Relaxed crystal structures

LuB3O6 (C2), relaxed in r2SCAN:
{"group": "C2", "cell": {"a": 6.18, "b": 5.887, "c": 6.608, "beta": 99.3}, "sites": [["Lu", "2b", 0, 0.476, 0.5], ["B", "2a", 0, -0.3505, 0], ["B", "4c", 0.722, -0.1702, 0.1969], ["O", "4c", 0.6802, 0.2892, -0.0352], ["O", "4c", 0.5692, 0.0061, 0.1831], ["O", "4c", 0.747, 0.726, 0.3868]]}

Ru2ZnB2 (I41/amd), relaxed in r2SCAN:
{"group": "I4_1/amd", "origin": 1, "cell": {"a": 2.892, "c": 25.207}, "sites": [["Zn", "4a", 0, 0, 0], ["Ru", "8e", 0, 0, 0.4273], ["B", "8e", 0, 0, 0.1037]]}
